Relaxed structures from a DFT study of Co on Rh's site at the 1/2⟨110⟩ edge dislocation in Rh (Fm-3m)

They can include metastable forms and reference structures, such as a clean host or a free molecule. Learned potentials proposed many of the starting structures, and made any amorphous part.

The defect in the dipole's cell (CoRh743, net moment 2.1 μB), relaxed in PBEsol with the first 502 atoms held:
744
Lattice="41.6992 0 0 0.0692 26.1953 2.3156 0 0 9.2623" pbc="T T T"
Rh 16.78 1.034 0.742
Rh 36.153 1.019 0.745
Rh 14 1.176 0.719
Rh 11.214 1.309 0.691
Rh 22.491 7.32 0.716
Rh 25.157 7.276 0.715
Rh 27.825 7.275 0.715
Rh 30.493 7.317 0.715
Rh 19.832 7.403 0.717
Rh 33.156 7.396 0.716
Rh 17.188 7.516 0.725
Rh 35.806 7.503 0.72
Rh 38.43 7.634 0.739
Rh 25.084 0.738 0.801
Rh 27.861 0.737 0.801
Rh 22.314 0.795 0.788
Rh 30.628 0.792 0.788
Rh 19.55 0.901 0.766
Rh 33.389 0.894 0.767
Rh 14.578 7.658 0.751
Rh 12.017 7.824 0.811
Rh 41.007 7.792 0.788
Rh 1.848 7.905 0.868
Rh 4.384 7.889 0.949
Rh 9.481 7.899 0.9
Rh 6.939 7.875 0.963
Rh 7.033 3.547 1.344
Rh 12.718 3.399 1.441
Rh 1.308 3.503 1.411
Rh 9.903 3.521 1.391
Rh 4.162 3.551 1.354
Rh 23.942 16.073 1.432
Rh 26.51 16.068 1.42
Rh 29.078 16.066 1.433
Rh 23.738 2.932 1.529
Rh 26.478 2.904 1.532
Rh 29.216 2.93 1.529
Rh 20.998 3.008 1.517
Rh 31.953 3.004 1.519
Rh 18.252 3.119 1.499
Rh 34.696 3.109 1.502
Rh 37.447 3.234 1.481
Rh 15.493 3.253 1.474
Rh 40.213 3.371 1.452
Rh 21.224 9.548 1.485
Rh 23.859 9.484 1.477
Rh 26.498 9.463 1.474
Rh 29.138 9.481 1.477
Rh 31.776 9.541 1.483
Rh 18.597 9.649 1.496
Rh 34.407 9.638 1.492
Rh 15.987 9.783 1.515
Rh 37.022 9.764 1.509
Rh 13.395 9.936 1.548
Rh 21.361 16.123 1.467
Rh 31.661 16.115 1.47
Rh 34.248 16.243 1.51
Rh 18.775 16.253 1.508
Rh 16.181 16.405 1.539
Rh 10.809 10.058 1.59
Rh 13.569 16.535 1.557
Rh 5.607 5.671 1.94
Rh 2.731 5.662 2.002
Rh 8.459 5.662 1.965
Rh 11.401 5.601 2.108
Rh 25.235 18.293 2.093
Rh 27.79 18.286 2.097
Rh 16.992 5.339 2.244
Rh 35.967 5.327 2.25
Rh 14.24 5.472 2.208
Rh 38.702 5.452 2.223
Rh 41.498 5.583 2.156
Rh 22.575 11.704 2.241
Rh 25.194 11.664 2.229
Rh 27.812 11.662 2.229
Rh 30.432 11.698 2.241
Rh 22.695 18.273 2.163
Rh 30.329 18.262 2.172
Rh 20.159 18.365 2.249
Rh 22.426 5.138 2.272
Rh 25.132 5.09 2.277
Rh 27.836 5.09 2.277
Rh 30.541 5.136 2.273
Rh 19.714 5.225 2.262
Rh 33.25 5.219 2.264
Rh 19.958 11.789 2.258
Rh 33.052 11.78 2.257
Rh 17.351 11.916 2.278
Rh 35.662 11.901 2.276
Rh 14.754 12.065 2.305
Rh 12.157 12.201 2.336
Rh 32.866 18.359 2.256
Rh 17.592 18.531 2.305
Rh 14.976 18.669 2.328
Rh 18.145 25.012 2.33
Rh 34.92 25 2.33
Rh 15.367 25.154 2.306
Rh 12.598 25.284 2.283
Rh 23.721 24.787 2.385
Rh 26.539 24.764 2.396
Rh 29.353 24.784 2.384
Rh 20.931 24.876 2.357
Rh 32.139 24.871 2.355
Rh 15.391 1.105 3.046
Rh 37.538 1.086 3.05
Rh 12.607 1.247 3.021
Rh 9.82 1.358 2.991
Rh 23.824 7.293 3.031
Rh 26.491 7.27 3.03
Rh 29.16 7.291 3.031
Rh 21.16 7.357 3.032
Rh 31.826 7.352 3.031
Rh 34.484 7.447 3.033
Rh 18.507 7.456 3.035
Rh 15.878 7.583 3.05
Rh 37.122 7.566 3.042
Rh 21.312 13.932 3.018
Rh 23.912 13.874 2.99
Rh 26.507 13.86 2.98
Rh 29.102 13.869 2.991
Rh 31.704 13.924 3.019
Rh 34.305 14.039 3.05
Rh 26.473 0.73 3.118
Rh 20.932 0.843 3.093
Rh 23.698 0.76 3.112
Rh 29.246 0.758 3.112
Rh 32.009 0.839 3.093
Rh 18.166 0.966 3.069
Rh 34.77 0.955 3.071
Rh 13.291 7.742 3.093
Rh 39.725 7.71 3.074
Rh 0.58 7.864 3.14
Rh 18.713 14.05 3.051
Rh 16.117 14.2 3.079
Rh 13.514 14.338 3.102
Rh 16.527 20.783 3.133
Rh 13.798 20.905 3.111
Rh 3.115 7.908 3.229
Rh 10.748 7.88 3.169
Rh 19.302 20.645 3.183
Rh 33.753 20.635 3.176
Rh 5.66 7.875 3.282
Rh 8.213 7.888 3.255
Rh 22.202 20.537 3.324
Rh 30.872 20.53 3.307
Rh 25.11 20.503 3.421
Rh 27.954 20.499 3.417
Rh 2.727 3.541 3.696
Rh 5.598 3.55 3.658
Rh 8.47 3.543 3.677
Rh 11.318 3.47 3.736
Rh 25.227 16.07 3.738
Rh 27.792 16.065 3.739
Rh 25.108 2.911 3.847
Rh 27.847 2.91 3.847
Rh 22.369 2.965 3.84
Rh 30.584 2.962 3.841
Rh 19.627 3.06 3.824
Rh 33.324 3.054 3.827
Rh 16.875 3.184 3.803
Rh 36.07 3.17 3.808
Rh 14.108 3.325 3.774
Rh 38.828 3.302 3.783
Rh 41.604 3.441 3.75
Rh 22.541 9.511 3.796
Rh 25.179 9.468 3.791
Rh 27.818 9.467 3.79
Rh 30.457 9.506 3.795
Rh 19.909 9.594 3.805
Rh 33.093 9.586 3.803
Rh 17.29 9.713 3.82
Rh 35.717 9.698 3.815
Rh 38.323 9.835 3.837
Rh 14.689 9.859 3.846
Rh 22.653 16.088 3.763
Rh 30.368 16.08 3.765
Rh 20.069 16.18 3.804
Rh 32.954 16.171 3.806
Rh 17.48 16.331 3.841
Rh 12.102 10.006 3.884
Rh 9.517 10.087 3.924
Rh 14.877 16.474 3.865
Rh 20.824 22.717 3.941
Rh 32.239 22.713 3.938
Rh 18.038 22.864 3.904
Rh 15.274 23.003 3.876
Rh 23.664 22.631 3.999
Rh 26.537 22.621 4.026
Rh 29.408 22.625 3.994
Rh 9.921 5.642 4.338
Rh 4.181 5.672 4.271
Rh 7.027 5.668 4.258
Rh 1.252 5.631 4.398
Rh 23.962 18.278 4.437
Rh 26.513 18.297 4.4
Rh 29.061 18.266 4.444
Rh 15.623 5.404 4.545
Rh 12.839 5.542 4.488
Rh 40.089 5.519 4.515
Rh 26.503 11.659 4.543
Rh 21.428 18.301 4.524
Rh 31.596 18.293 4.532
Rh 23.779 5.109 4.591
Rh 26.484 5.084 4.593
Rh 29.188 5.107 4.591
Rh 21.071 5.178 4.583
Rh 31.895 5.173 4.585
Rh 18.355 5.279 4.57
Rh 34.607 5.27 4.573
Rh 37.33 5.388 4.554
Rh 21.266 11.741 4.565
Rh 23.885 11.679 4.55
Rh 29.122 11.675 4.55
Rh 31.743 11.733 4.564
Rh 18.653 11.848 4.583
Rh 34.359 11.836 4.581
Rh 16.052 11.989 4.606
Rh 13.456 12.138 4.636
Rh 18.882 18.449 4.597
Rh 16.289 18.604 4.635
Rh 16.755 25.083 4.633
Rh 13.981 25.221 4.61
Rh 22.324 24.823 4.688
Rh 25.126 24.769 4.709
Rh 27.951 24.767 4.708
Rh 30.748 24.82 4.686
Rh 19.538 24.941 4.658
Rh 33.53 24.933 4.658
Rh 11.214 1.309 5.322
Rh 22.491 7.32 5.347
Rh 25.157 7.276 5.346
Rh 27.825 7.275 5.346
Rh 30.493 7.317 5.347
Rh 19.832 7.403 5.348
Rh 33.156 7.396 5.347
Rh 22.613 13.896 5.318
Rh 25.21 13.864 5.298
Rh 27.803 13.86 5.298
Rh 30.403 13.889 5.319
Rh 20.012 13.984 5.35
Rh 25.084 0.738 5.432
Rh 27.861 0.737 5.432
Rh 22.314 0.795 5.419
Rh 30.628 0.792 5.419
Rh 19.55 0.901 5.397
Rh 33.389 0.894 5.398
Rh 16.78 1.034 5.373
Rh 36.153 1.019 5.376
Rh 14 1.176 5.35
Rh 17.188 7.516 5.356
Rh 35.806 7.503 5.351
Rh 38.43 7.634 5.37
Rh 14.578 7.658 5.382
Rh 12.017 7.824 5.443
Rh 41.007 7.792 5.419
Rh 33.005 13.975 5.351
Rh 17.415 14.124 5.381
Rh 14.817 14.272 5.407
Rh 15.16 20.847 5.436
Rh 1.848 7.905 5.5
Rh 9.481 7.899 5.531
Rh 32.336 20.574 5.542
Rh 17.906 20.715 5.468
Rh 4.384 7.889 5.58
Rh 6.939 7.875 5.594
Rh 20.728 20.582 5.555
Rh 23.672 20.511 5.707
Rh 26.531 20.5 5.743
Rh 29.397 20.505 5.696
Rh 1.308 3.503 6.042
Rh 7.033 3.547 5.975
Rh 9.903 3.521 6.022
Rh 4.162 3.551 5.985
Rh 20.998 3.008 6.148
Rh 18.252 3.119 6.13
Rh 34.696 3.109 6.133
Rh 37.447 3.234 6.112
Rh 15.493 3.252 6.105
Rh 12.718 3.399 6.072
Rh 40.213 3.371 6.083
Rh 21.224 9.548 6.116
Rh 23.859 9.484 6.108
Rh 26.498 9.463 6.105
Rh 29.138 9.481 6.108
Rh 31.776 9.541 6.114
Rh 18.597 9.649 6.127
Rh 34.407 9.638 6.123
Rh 15.987 9.783 6.147
Rh 37.022 9.764 6.14
Rh 21.361 16.123 6.098
Rh 23.942 16.073 6.063
Rh 26.51 16.068 6.051
Rh 29.078 16.066 6.064
Rh 31.661 16.115 6.101
Rh 34.248 16.243 6.141
Rh 18.775 16.253 6.139
Rh 23.738 2.932 6.16
Rh 26.478 2.904 6.163
Rh 29.216 2.93 6.161
Rh 31.953 3.004 6.15
Rh 13.395 9.936 6.179
Rh 10.809 10.058 6.221
Rh 16.181 16.405 6.17
Rh 13.569 16.535 6.188
Rh 19.427 22.79 6.237
Rh 33.633 22.782 6.235
Rh 16.654 22.935 6.205
Rh 13.897 23.066 6.181
Rh 25.101 22.624 6.336
Rh 27.972 22.62 6.333
Rh 22.235 22.659 6.284
Rh 30.832 22.655 6.279
Rh 2.731 5.662 6.633
Rh 5.607 5.671 6.571
Rh 8.459 5.662 6.597
Rh 11.401 5.601 6.739
Rh 25.235 18.293 6.724
Rh 27.79 18.286 6.728
Rh 14.24 5.472 6.839
Rh 41.498 5.583 6.787
Rh 22.695 18.273 6.794
Rh 30.329 18.262 6.803
Rh 22.426 5.138 6.903
Rh 25.132 5.09 6.908
Rh 27.836 5.09 6.908
Rh 30.541 5.136 6.904
Rh 19.714 5.225 6.893
Rh 33.25 5.219 6.895
Rh 16.992 5.339 6.875
Rh 35.967 5.327 6.881
Rh 38.702 5.452 6.854
Rh 22.575 11.704 6.872
Rh 25.194 11.664 6.86
Rh 27.812 11.662 6.861
Rh 30.432 11.698 6.872
Rh 19.958 11.789 6.889
Rh 33.052 11.78 6.888
Rh 17.351 11.916 6.909
Rh 35.662 11.901 6.907
Rh 14.754 12.065 6.936
Rh 20.159 18.365 6.88
Rh 32.866 18.359 6.887
Rh 17.592 18.531 6.936
Rh 15.367 25.154 6.937
Rh 12.598 25.284 6.914
Rh 12.157 12.201 6.967
Rh 14.976 18.669 6.959
Rh 23.721 24.787 7.016
Rh 26.539 24.764 7.027
Rh 29.353 24.784 7.015
Rh 20.931 24.876 6.988
Rh 32.139 24.871 6.986
Rh 18.145 25.012 6.961
Rh 34.92 25 6.961
Rh 9.82 1.358 7.622
Rh 21.312 13.932 7.649
Rh 23.912 13.874 7.621
Rh 26.507 13.86 7.611
Rh 29.102 13.869 7.622
Rh 31.704 13.924 7.65
Rh 26.473 0.73 7.749
Rh 20.932 0.843 7.724
Rh 23.698 0.76 7.743
Rh 29.246 0.758 7.742
Rh 32.009 0.839 7.724
Rh 18.166 0.966 7.7
Rh 34.77 0.955 7.702
Rh 15.391 1.105 7.677
Rh 37.538 1.086 7.681
Rh 12.607 1.247 7.652
Rh 23.824 7.293 7.662
Rh 26.491 7.27 7.661
Rh 29.16 7.291 7.662
Rh 21.16 7.357 7.663
Rh 31.826 7.352 7.662
Rh 34.484 7.447 7.663
Rh 18.507 7.456 7.666
Rh 15.878 7.583 7.681
Rh 37.122 7.566 7.673
Rh 13.291 7.742 7.723
Rh 39.725 7.71 7.705
Rh 34.305 14.039 7.682
Rh 18.713 14.05 7.682
Rh 16.117 14.2 7.711
Rh 13.514 14.338 7.733
Rh 13.798 20.905 7.742
Rh 0.58 7.864 7.771
Rh 10.748 7.88 7.8
Rh 19.302 20.645 7.814
Rh 33.753 20.635 7.808
Rh 16.527 20.783 7.764
Rh 3.115 7.909 7.86
Rh 5.66 7.875 7.913
Rh 8.213 7.888 7.885
Rh 30.872 20.53 7.938
Rh 22.202 20.537 7.955
Rh 27.955 20.499 8.048
Rh 25.11 20.503 8.052
Rh 2.727 3.541 8.327
Rh 5.598 3.55 8.288
Rh 8.47 3.543 8.308
Rh 16.874 3.183 8.434
Rh 36.07 3.17 8.439
Rh 14.108 3.325 8.405
Rh 38.828 3.302 8.414
Rh 41.604 3.441 8.381
Rh 11.318 3.469 8.366
Rh 22.541 9.511 8.427
Rh 25.179 9.468 8.421
Rh 27.818 9.467 8.421
Rh 30.457 9.506 8.426
Rh 19.909 9.594 8.436
Rh 33.093 9.586 8.434
Rh 35.717 9.698 8.446
Rh 22.653 16.088 8.394
Rh 25.227 16.07 8.369
Rh 27.792 16.065 8.37
Rh 30.368 16.08 8.396
Rh 20.069 16.18 8.434
Rh 32.954 16.171 8.437
Rh 25.108 2.911 8.478
Rh 27.847 2.91 8.478
Rh 22.369 2.965 8.471
Rh 30.584 2.962 8.472
Rh 19.627 3.06 8.455
Rh 33.324 3.054 8.457
Rh 17.29 9.713 8.451
Rh 38.323 9.835 8.468
Rh 14.689 9.859 8.477
Rh 12.102 10.006 8.515
Rh 17.48 16.331 8.471
Rh 14.877 16.474 8.496
Rh 18.038 22.864 8.535
Rh 15.274 23.003 8.507
Rh 9.517 10.087 8.555
Rh 23.664 22.631 8.631
Rh 29.408 22.625 8.625
Rh 20.824 22.717 8.572
Rh 32.239 22.713 8.569
Rh 26.537 22.621 8.657
Rh 4.181 5.672 8.902
Rh 7.027 5.668 8.889
Rh 1.251 5.631 9.029
Rh 9.921 5.642 8.969
Rh 26.513 18.297 9.031
Rh 12.839 5.542 9.119
Rh 40.089 5.519 9.145
Rh 23.962 18.278 9.068
Rh 29.061 18.266 9.075
Rh 23.779 5.109 9.221
Rh 26.484 5.084 9.224
Rh 29.188 5.107 9.222
Rh 21.071 5.178 9.214
Rh 31.895 5.173 9.216
Rh 18.355 5.279 9.201
Rh 34.607 5.27 9.204
Rh 15.623 5.404 9.176
Rh 37.33 5.388 9.185
Rh 21.266 11.741 9.196
Rh 23.885 11.679 9.181
Rh 26.503 11.659 9.174
Rh 29.122 11.675 9.181
Rh 31.743 11.733 9.195
Rh 18.653 11.848 9.214
Rh 34.359 11.836 9.212
Rh 16.052 11.989 9.237
Rh 21.428 18.301 9.155
Rh 31.596 18.293 9.163
Rh 18.882 18.449 9.228
Rh 13.981 25.221 9.241
Rh 13.456 12.138 9.266
Rh 16.289 18.604 9.266
Rh 22.324 24.823 9.319
Rh 25.126 24.769 9.34
Rh 27.95 24.767 9.339
Rh 30.748 24.82 9.317
Rh 19.538 24.941 9.289
Rh 33.53 24.933 9.288
Rh 16.755 25.083 9.264
Rh 22.613 13.896 9.949
Rh 25.21 13.864 9.928
Rh 27.803 13.861 9.929
Rh 30.403 13.889 9.95
Rh 20.012 13.984 9.981
Rh 33.005 13.975 9.982
Rh 17.415 14.124 10.012
Rh 14.817 14.272 10.038
Rh 17.906 20.715 10.099
Rh 15.16 20.847 10.066
Rh 20.728 20.582 10.186
Rh 32.336 20.574 10.173
Rh 23.673 20.511 10.338
Rh 29.397 20.505 10.327
Rh 26.531 20.5 10.374
Rh 16.654 22.935 10.836
Rh 13.897 23.066 10.812
Rh 22.235 22.659 10.915
Rh 30.833 22.655 10.91
Rh 19.427 22.79 10.867
Rh 33.633 22.782 10.866
Rh 25.101 22.624 10.966
Rh 27.972 22.619 10.964
Rh 38.926 1.153 0.724
Rh 0.007 1.285 0.7
Rh 2.791 1.379 0.672
Rh 5.6 1.407 0.656
Rh 8.421 1.389 0.664
Rh 39.621 9.911 1.538
Rh 36.846 16.39 1.54
Rh 0.509 10.045 1.577
Rh 3.093 10.104 1.613
Rh 5.663 10.104 1.631
Rh 8.229 10.1 1.623
Rh 39.46 16.52 1.559
Rh 0.39 16.622 1.569
Rh 10.939 16.633 1.567
Rh 3.026 16.688 1.575
Rh 5.662 16.71 1.579
Rh 8.301 16.693 1.575
Rh 38.264 12.043 2.299
Rh 40.864 12.185 2.329
Rh 35.439 18.519 2.309
Rh 38.059 18.653 2.329
Rh 12.329 18.78 2.334
Rh 40.711 18.763 2.334
Rh 6.995 18.897 2.335
Rh 9.667 18.858 2.335
Rh 37.694 25.135 2.308
Rh 40.459 25.262 2.288
Rh 1.52 25.367 2.267
Rh 4.286 25.429 2.252
Rh 7.061 25.435 2.25
Rh 9.833 25.385 2.261
Rh 1.766 12.276 2.359
Rh 4.365 12.31 2.382
Rh 6.957 12.313 2.387
Rh 9.555 12.282 2.368
Rh 1.68 18.846 2.357
Rh 4.322 18.893 2.356
Rh 40.315 1.22 3.028
Rh 1.398 1.338 3.001
Rh 4.191 1.4 2.977
Rh 7.013 1.403 2.973
Rh 36.904 14.183 3.077
Rh 39.508 14.32 3.099
Rh 0.425 14.431 3.117
Rh 10.899 14.441 3.119
Rh 3.044 14.496 3.133
Rh 5.66 14.517 3.14
Rh 8.28 14.498 3.134
Rh 36.522 20.767 3.131
Rh 39.249 20.886 3.112
Rh 0.264 20.985 3.101
Rh 2.968 21.04 3.104
Rh 11.082 21.004 3.098
Rh 5.667 21.084 3.092
Rh 8.372 21.066 3.092
Rh 35.546 16.318 3.842
Rh 1.57 23.196 3.844
Rh 9.781 23.215 3.841
Rh 4.302 23.253 3.837
Rh 7.04 23.261 3.836
Rh 40.915 9.983 3.872
Rh 1.802 10.085 3.912
Rh 4.379 10.107 3.942
Rh 6.945 10.102 3.945
Rh 38.151 16.457 3.866
Rh 12.255 16.589 3.878
Rh 40.775 16.576 3.878
Rh 1.717 16.676 3.892
Rh 4.333 16.722 3.898
Rh 6.98 16.708 3.892
Rh 9.621 16.668 3.887
Rh 35.019 22.852 3.903
Rh 37.78 22.985 3.877
Rh 12.523 23.124 3.855
Rh 40.529 23.102 3.859
Rh 36.964 11.971 4.602
Rh 39.562 12.115 4.629
Rh 34.148 18.441 4.602
Rh 36.749 18.589 4.638
Rh 13.653 18.728 4.648
Rh 39.385 18.711 4.649
Rh 36.309 25.068 4.634
Rh 39.077 25.2 4.613
Rh 0.141 25.318 4.592
Rh 11.215 25.34 4.586
Rh 2.902 25.403 4.573
Rh 5.672 25.439 4.564
Rh 8.449 25.417 4.569
Rh 0.464 12.236 4.659
Rh 10.856 12.248 4.668
Rh 3.066 12.302 4.689
Rh 5.662 12.312 4.703
Rh 8.256 12.3 4.696
Rh 0.36 18.809 4.652
Rh 10.995 18.824 4.65
Co 3 18.873 4.652
Rh 5.643 18.901 4.652
Rh 8.329 18.883 4.651
Rh 0.007 1.284 5.331
Rh 2.791 1.378 5.303
Rh 5.601 1.406 5.287
Rh 8.42 1.388 5.295
Rh 38.927 1.152 5.355
Rh 35.605 14.11 5.38
Rh 38.205 14.254 5.404
Rh 12.208 14.395 5.426
Rh 40.815 14.38 5.422
Rh 1.735 14.469 5.438
Rh 9.589 14.475 5.443
Rh 37.888 20.829 5.435
Rh 40.609 20.938 5.42
Rh 1.63 21.007 5.404
Rh 9.727 21.041 5.409
Rh 12.438 20.958 5.419
Rh 4.306 21.058 5.399
Rh 7.018 21.081 5.406
Rh 4.352 14.511 5.451
Rh 6.97 14.511 5.453
Rh 35.147 20.702 5.464
Rh 5.671 23.263 6.149
Rh 39.62 9.91 6.168
Rh 0.509 10.044 6.207
Rh 3.093 10.104 6.245
Rh 36.846 16.39 6.171
Rh 39.461 16.52 6.188
Rh 0.391 16.622 6.197
Rh 10.939 16.633 6.199
Rh 3.025 16.703 6.192
Rh 5.661 16.71 6.207
Rh 8.301 16.693 6.205
Rh 36.401 22.92 6.205
Rh 39.154 23.046 6.182
Rh 0.202 23.151 6.164
Rh 2.936 23.229 6.152
Rh 8.412 23.244 6.153
Rh 11.152 23.174 6.163
Rh 5.663 10.103 6.262
Rh 8.229 10.099 6.254
Rh 38.263 12.043 6.93
Rh 35.439 18.519 6.939
Rh 1.679 18.846 6.947
Rh 4.321 18.893 6.947
Rh 37.694 25.135 6.939
Rh 40.462 25.258 6.917
Rh 1.521 25.366 6.898
Rh 4.285 25.428 6.883
Rh 7.058 25.432 6.879
Rh 9.833 25.385 6.892
Rh 40.862 12.182 6.959
Rh 1.765 12.275 6.99
Rh 4.365 12.31 7.013
Rh 6.958 12.309 7.017
Rh 9.555 12.281 6.999
Rh 38.059 18.653 6.962
Rh 12.329 18.78 6.965
Rh 40.711 18.764 6.968
Rh 6.995 18.898 6.968
Rh 9.667 18.858 6.967
Rh 1.398 1.338 7.632
Rh 4.191 1.4 7.608
Rh 7.014 1.403 7.604
Rh 40.315 1.22 7.659
Rh 36.904 14.183 7.708
Rh 39.508 14.32 7.729
Rh 0.424 14.429 7.746
Rh 39.249 20.886 7.741
Rh 0.263 20.985 7.728
Rh 11.083 21.004 7.729
Rh 2.967 21.054 7.722
Rh 5.668 21.084 7.718
Rh 8.372 21.067 7.721
Rh 10.899 14.44 7.75
Rh 3.044 14.495 7.761
Rh 5.662 14.514 7.769
Rh 8.28 14.497 7.765
Rh 36.522 20.767 7.762
Rh 40.915 9.983 8.503
Rh 1.802 10.085 8.543
Rh 35.545 16.318 8.473
Rh 38.15 16.458 8.497
Rh 12.256 16.589 8.509
Rh 40.773 16.574 8.509
Rh 1.708 16.66 8.516
Rh 4.343 16.705 8.521
Rh 6.982 16.706 8.523
Rh 9.621 16.668 8.518
Rh 35.019 22.852 8.534
Rh 37.78 22.985 8.508
Rh 12.523 23.124 8.487
Rh 40.528 23.103 8.489
Rh 1.568 23.197 8.473
Rh 9.781 23.215 8.472
Rh 4.304 23.254 8.465
Rh 7.042 23.261 8.466
Rh 4.379 10.107 8.573
Rh 6.945 10.101 8.577
Rh 36.964 11.971 9.234
Rh 34.146 18.441 9.233
Rh 39.078 25.2 9.244
Rh 0.14 25.318 9.224
Rh 11.216 25.34 9.217
Rh 2.902 25.401 9.207
Rh 5.673 25.439 9.196
Rh 8.448 25.417 9.2
Rh 39.563 12.116 9.26
Rh 0.464 12.236 9.29
Rh 10.856 12.248 9.299
Rh 3.066 12.302 9.317
Rh 5.662 12.312 9.333
Rh 8.255 12.3 9.327
Rh 36.743 18.589 9.269
Rh 13.655 18.728 9.279
Rh 39.379 18.711 9.281
Rh 0.339 18.809 9.283
Rh 11 18.823 9.282
Rh 3 18.874 9.283
Rh 5.664 18.901 9.283
Rh 8.335 18.883 9.282
Rh 36.308 25.068 9.265
Rh 35.605 14.11 10.011
Rh 38.205 14.254 10.035
Rh 1.617 21.023 10.043
Rh 9.728 21.04 10.04
Rh 12.439 20.958 10.05
Rh 4.317 21.074 10.038
Rh 7.021 21.082 10.037
Rh 12.208 14.395 10.057
Rh 40.814 14.38 10.054
Rh 1.734 14.468 10.072
Rh 4.353 14.509 10.084
Rh 6.971 14.51 10.085
Rh 9.59 14.475 10.074
Rh 35.146 20.702 10.095
Rh 37.887 20.829 10.066
Rh 40.606 20.939 10.052
Rh 36.401 22.92 10.836
Rh 39.155 23.046 10.814
Rh 0.2 23.154 10.797
Rh 2.936 23.23 10.787
Rh 8.411 23.245 10.784
Rh 11.152 23.174 10.794
Rh 5.671 23.265 10.782
